Relaxed structures from a DFT study of Br on Se's site in free-standing monolayer InSe

They can include metastable forms and reference structures, such as a clean host or a free molecule. Learned potentials proposed many of the starting structures, and made any amorphous part.

A slab (BrIn72Se71, charge +1), relaxed in rev-vdW-DF2:
144
Lattice="24.2958 0 0 -12.1479 21.0408 0 0 0 21" pbc="T T F"
Se 0.001 2.338 7.776
Se 4.082 2.328 7.786
Se 8.107 2.337 7.825
Se 12.148 2.337 7.828
Se 16.189 2.337 7.825
Se 20.215 2.328 7.787
Se 6.08 5.848 7.825
Se 10.126 5.845 7.828
Se 14.17 5.845 7.828
Se 18.216 5.848 7.826
Se -2.033 5.876 7.787
Se 2.033 5.877 7.785
Se -4.053 9.36 7.824
Se 0 9.366 7.818
Se 4.053 9.36 7.825
Se 8.101 9.354 7.828
Se 12.148 9.351 7.83
Se 16.196 9.354 7.828
Se -6.072 12.859 7.828
Se -2.024 12.862 7.825
Se 2.025 12.862 7.825
Se 6.073 12.859 7.828
Se 10.123 12.856 7.828
Se 14.174 12.856 7.828
Se -8.093 16.358 7.825
Se -4.046 16.363 7.825
Se 0 16.365 7.826
Se 4.046 16.363 7.825
Se 8.093 16.358 7.824
Se 12.148 16.358 7.825
Se -10.101 19.849 7.787
Se 10.099 19.849 7.787
Se -6.062 19.865 7.816
Se -2.021 19.87 7.825
Se 2.022 19.87 7.825
Se 6.062 19.865 7.817
In 2.05 3.52 8.987
In 22.249 3.519 8.988
In 12.146 21.015 8.991
In 12.148 0 9.119
In 16.187 -0.002 9.114
In 6.093 3.512 9.107
In 10.131 3.51 9.119
In 14.165 3.511 9.119
In 18.202 3.511 9.106
In 0 7.032 9.083
In 4.064 7.028 9.106
In 8.109 7.02 9.118
In 12.148 7.017 9.122
In 16.186 7.02 9.118
In 20.232 7.029 9.106
In -2.028 10.531 9.114
In 2.029 10.531 9.114
In 6.081 10.525 9.12
In 10.126 10.519 9.122
In 14.17 10.519 9.122
In 18.215 10.525 9.12
In -4.049 14.028 9.119
In 0 14.03 9.118
In 4.049 14.027 9.119
In 8.098 14.019 9.12
In 12.148 14.015 9.119
In 16.198 14.02 9.119
In -6.067 17.527 9.113
In -2.022 17.533 9.118
In 2.022 17.533 9.118
In 6.067 17.526 9.114
In 10.118 17.513 9.106
In 14.178 17.513 9.108
In -8.086 21.03 9.084
In -4.039 21.038 9.112
In 8.083 21.031 9.085
In 2.229 3.624 11.784
In 22.062 3.626 11.785
In 12.15 20.806 11.788
In 12.148 -0.001 11.927
In 6.107 3.514 11.919
In 10.131 3.51 11.928
In 14.165 3.51 11.928
In 18.188 3.515 11.919
In 0.002 7.024 11.889
In 4.072 7.038 11.918
In 8.111 7.021 11.926
In 12.148 7.016 11.931
In 16.185 7.021 11.927
In 20.225 7.04 11.918
In -2.025 10.528 11.922
In 2.026 10.528 11.922
In 6.081 10.526 11.928
In 10.126 10.519 11.931
In 14.17 10.52 11.931
In 18.216 10.526 11.928
In -4.047 14.028 11.928
In 0 14.03 11.926
In 4.048 14.028 11.928
In 8.097 14.019 11.929
In 12.148 14.015 11.928
In 16.199 14.019 11.928
In -6.068 17.529 11.921
In -2.022 17.533 11.926
In 2.023 17.533 11.926
In 6.069 17.529 11.921
In 10.115 17.504 11.918
In 14.183 17.504 11.92
In -8.082 21.036 11.89
In -4.041 21.038 11.92
In 4.043 21.037 11.921
In 8.086 21.035 11.891
Br 0.001 2.339 13.003
Se 4.041 2.336 13.196
Se 8.1 2.334 13.217
Se 12.148 2.336 13.221
Se 16.196 2.334 13.218
Se 20.254 2.335 13.198
Se -2.019 5.839 13.196
Se 2.02 5.838 13.196
Se 6.074 5.845 13.211
Se 10.123 5.844 13.222
Se 14.173 5.844 13.222
Se 18.223 5.845 13.211
Se 0 9.337 13.203
Se -4.047 9.355 13.218
Se 4.047 9.354 13.217
Se 8.098 9.352 13.222
Se 12.148 9.351 13.224
Se 16.198 9.352 13.222
Se -6.071 12.86 13.221
Se -2.023 12.857 13.218
Se 2.023 12.857 13.218
Se 6.072 12.86 13.221
Se 10.123 12.859 13.222
Se 14.174 12.859 13.222
Se -8.094 16.366 13.218
Se -4.05 16.367 13.217
Se 0 16.365 13.219
Se 4.05 16.367 13.218
Se 8.096 16.366 13.217
Se 12.148 16.365 13.213
Se -10.124 19.881 13.195
Se -6.084 19.878 13.204
Se -2.026 19.872 13.217
Se 2.027 19.871 13.217
Se 6.085 19.878 13.204
Se 10.126 19.88 13.196

A slab (BrIn72Se71, net moment 1 μB), relaxed in rev-vdW-DF2:
144
Lattice="24.2958 0 0 -12.1479 21.0408 0 0 0 21" pbc="T T F"
Se 0 2.338 7.778
Se 4.086 2.326 7.789
Se 8.108 2.337 7.825
Se 12.148 2.337 7.827
Se 16.187 2.337 7.824
Se 20.209 2.327 7.788
Se 6.081 5.849 7.827
Se 10.126 5.846 7.828
Se 14.169 5.846 7.828
Se 18.214 5.85 7.827
Se -2.033 5.883 7.789
Se 2.033 5.883 7.789
Se -4.053 9.362 7.824
Se 0 9.368 7.819
Se 4.053 9.361 7.825
Se 8.101 9.354 7.828
Se 12.148 9.352 7.829
Se 16.195 9.354 7.828
Se -6.073 12.859 7.827
Se -2.025 12.863 7.825
Se 2.025 12.863 7.825
Se 6.072 12.859 7.828
Se 10.122 12.855 7.828
Se 14.173 12.856 7.828
Se -8.093 16.358 7.824
Se -4.045 16.363 7.825
Se 0 16.365 7.825
Se 4.045 16.362 7.825
Se 8.092 16.357 7.824
Se 12.148 16.356 7.826
Se -10.096 19.846 7.789
Se 10.093 19.846 7.788
Se -6.061 19.864 7.818
Se -2.021 19.87 7.825
Se 2.02 19.87 7.825
Se 6.059 19.864 7.818
In 2.051 3.522 8.987
In 22.246 3.521 8.986
In 12.145 21.012 8.986
In 8.109 -0.002 9.113
In 12.148 0 9.118
In 16.186 -0.002 9.113
In 6.096 3.513 9.109
In 10.131 3.51 9.119
In 14.165 3.51 9.118
In 18.199 3.513 9.108
In -0.001 7.033 9.088
In 4.065 7.03 9.109
In 8.109 7.02 9.118
In 12.148 7.017 9.121
In 16.185 7.021 9.118
In 20.23 7.031 9.108
In -2.029 10.531 9.114
In 2.028 10.531 9.114
In 6.08 10.525 9.119
In 10.126 10.519 9.121
In 14.17 10.519 9.12
In 18.215 10.526 9.119
In -4.049 14.028 9.118
In 0 14.03 9.117
In 4.048 14.028 9.118
In 8.097 14.019 9.119
In 12.148 14.014 9.118
In 16.198 14.02 9.118
In -6.067 17.526 9.113
In -2.022 17.533 9.116
In 2.022 17.533 9.117
In 6.066 17.525 9.113
In 10.117 17.512 9.107
In 14.178 17.512 9.109
In -8.084 21.031 9.087
In 8.08 21.032 9.087
In 2.221 3.621 11.792
In 22.067 3.624 11.791
In 12.149 20.81 11.791
In 12.148 -0.001 11.927
In 6.108 3.512 11.922
In 10.132 3.51 11.928
In 14.164 3.51 11.928
In 18.185 3.514 11.921
In 0.001 7.027 11.895
In 4.072 7.041 11.922
In 8.11 7.02 11.927
In 12.148 7.017 11.93
In 16.185 7.021 11.927
In 20.224 7.043 11.921
In -2.026 10.529 11.922
In 2.026 10.529 11.922
In 6.081 10.526 11.928
In 10.125 10.519 11.93
In 14.17 10.519 11.93
In 18.215 10.527 11.928
In -4.048 14.028 11.927
In 0 14.03 11.925
In 4.048 14.028 11.927
In 8.097 14.019 11.928
In 12.148 14.014 11.927
In 16.199 14.018 11.928
In -6.067 17.529 11.922
In -2.022 17.533 11.925
In 2.022 17.533 11.925
In 6.068 17.529 11.922
In 10.111 17.501 11.92
In 14.185 17.5 11.923
In -8.085 21.035 11.895
In -4.041 21.038 11.921
In 4.042 21.037 11.922
In 8.088 21.034 11.894
Br -0.002 2.338 13.033
Se 4.048 2.336 13.199
Se 8.105 2.334 13.219
Se 12.148 2.335 13.22
Se 16.191 2.333 13.219
Se 20.246 2.335 13.199
Se -2.022 5.846 13.198
Se 2.022 5.845 13.199
Se 6.077 5.846 13.212
Se 10.125 5.845 13.221
Se 14.171 5.845 13.221
Se 18.219 5.847 13.211
Se 0 9.343 13.205
Se -4.049 9.36 13.219
Se 4.048 9.359 13.219
Se 8.099 9.353 13.221
Se 12.148 9.352 13.222
Se 16.197 9.353 13.221
Se -6.071 12.86 13.221
Se -2.023 12.859 13.217
Se 2.023 12.859 13.217
Se 6.072 12.86 13.221
Se 10.122 12.857 13.221
Se 14.173 12.858 13.22
Se -8.091 16.362 13.219
Se -4.048 16.366 13.217
Se 0 16.365 13.217
Se 4.048 16.367 13.217
Se 8.092 16.363 13.218
Se 12.147 16.362 13.212
Se -10.121 19.874 13.198
Se -6.081 19.876 13.205
Se -2.025 19.871 13.217
Se 2.025 19.871 13.216
Se 6.082 19.876 13.204
Se 10.121 19.874 13.198

A slab (BrIn72Se71, charge -1), relaxed in rev-vdW-DF2:
144
Lattice="24.2958 0 0 -12.1479 21.0408 0 0 0 21" pbc="T T F"
Se 20.213 2.292 7.238
Se 10.066 19.865 7.236
Se 8.085 2.342 7.35
Se 12.137 2.333 7.331
Se 16.177 2.325 7.314
Se 14.184 5.846 7.33
Se 18.237 5.834 7.323
Se -2 5.864 7.274
Se 6.089 5.853 7.344
Se 10.136 5.851 7.342
Se 0.008 9.332 7.35
Se 4.046 9.338 7.349
Se 8.11 9.359 7.342
Se 12.162 9.36 7.339
Se 16.208 9.352 7.347
Se -2.037 12.845 7.345
Se 6.064 12.851 7.331
Se 10.13 12.867 7.33
Se 14.178 12.868 7.347
Se -0.027 16.35 7.342
Se 4.016 16.342 7.324
Se -4.067 16.361 7.346
Se 8.077 16.354 7.313
Se 12.146 16.383 7.322
Se 6.032 19.848 7.305
Se -10.094 19.883 7.273
Se -6.086 19.888 7.35
Se 1.988 19.855 7.324
Se 0.013 2.345 7.36
Se -4.047 9.336 7.356
Se 2.009 12.834 7.352
Se -6.083 12.853 7.361
Se -8.11 16.374 7.356
Se -2.053 19.871 7.352
Se 3.98 2.389 7.506
Se 2.034 5.759 7.507
In 8.075 0.007 8.649
In 10.12 3.507 8.625
In 14.173 3.501 8.612
In 18.246 3.468 8.575
In 22.211 3.51 8.629
In -4.006 6.97 8.616
In 8.111 7.021 8.633
In 12.167 7.018 8.624
In 16.224 7 8.619
In -6.06 10.51 8.647
In -2.019 10.502 8.635
In 2.018 10.496 8.648
In 6.073 10.517 8.625
In 10.137 10.535 8.624
In 14.188 10.529 8.632
In -8.101 14.044 8.647
In -4.055 14.024 8.638
In -0.015 14.012 8.634
In 4.036 14.012 8.624
In 8.094 14.03 8.612
In 12.15 14.057 8.619
In -6.087 17.548 8.635
In -2.045 17.529 8.635
In 2.003 17.521 8.62
In 6.049 17.522 8.599
In -10.139 17.593 8.616
In 10.102 17.574 8.574
In -0.019 21.037 8.624
In 4.026 21.025 8.599
In 8.081 21.03 8.577
In 12.12 20.986 8.626
In 6.082 3.531 8.663
In -0.029 6.995 8.657
In 4.074 7.009 8.663
In -8.129 21.025 8.657
In 1.892 3.43 8.856
In 24.006 0.422 11.437
In 22.494 3.045 11.441
In 10.156 3.511 11.431
In 14.193 3.5 11.417
In 18.267 3.465 11.384
In -3.933 6.86 11.427
In 8.137 7.036 11.44
In 12.186 7.023 11.429
In 16.245 6.997 11.425
In -2.019 10.486 11.441
In 6.094 10.547 11.431
In 10.15 10.548 11.429
In 14.198 10.535 11.439
In -4.06 14.021 11.444
In -0.02 14.007 11.441
In 4.034 14.009 11.43
In 8.103 14.049 11.417
In 12.157 14.077 11.425
In -2.052 17.527 11.441
In 2 17.52 11.427
In 6.044 17.511 11.404
In -6.101 17.557 11.441
In 10.109 17.594 11.383
In -10.199 17.712 11.426
In -0.023 21.036 11.431
In 4.014 21.026 11.404
In 8.033 21.003 11.399
In 3.99 0.031 11.462
In 8.064 0.01 11.457
In 6.158 3.549 11.457
In -0.003 6.947 11.462
In 4.128 7.066 11.456
In -6.04 10.485 11.453
In 2.016 10.486 11.457
In -8.112 14.074 11.454
In 2.072 3.535 11.723
Se -10.322 20.09 12.649
Se 8.158 2.347 12.749
Se 12.171 2.335 12.718
Se 16.211 2.323 12.686
Se 20.223 2.272 12.712
Se -1.935 5.564 12.651
Se 14.205 5.839 12.709
Se 18.26 5.797 12.692
Se 10.163 5.854 12.717
Se -4.016 9.252 12.699
Se -0.01 9.312 12.741
Se 16.211 9.335 12.725
Se 4.087 9.399 12.749
Se 8.127 9.381 12.717
Se 12.168 9.363 12.719
Se -2.041 12.834 12.729
Se 2.01 12.841 12.724
Se -6.085 12.852 12.723
Se 6.083 12.88 12.718
Se 10.134 12.889 12.709
Se 14.165 12.878 12.725
Se 4.023 16.346 12.712
Se -8.168 16.444 12.699
Se -4.079 16.363 12.729
Se -0.024 16.352 12.722
Se 8.092 16.385 12.685
Se 12.125 16.422 12.692
Se 6.012 19.836 12.696
Se -6.113 19.883 12.741
Se -2.048 19.868 12.724
Se 1.995 19.858 12.712
Se 10.055 19.884 12.711
Se 4.205 2.348 12.779
Se 6.137 5.881 12.762
Se 2.112 5.975 12.779
Br 0.606 2.69 13.764
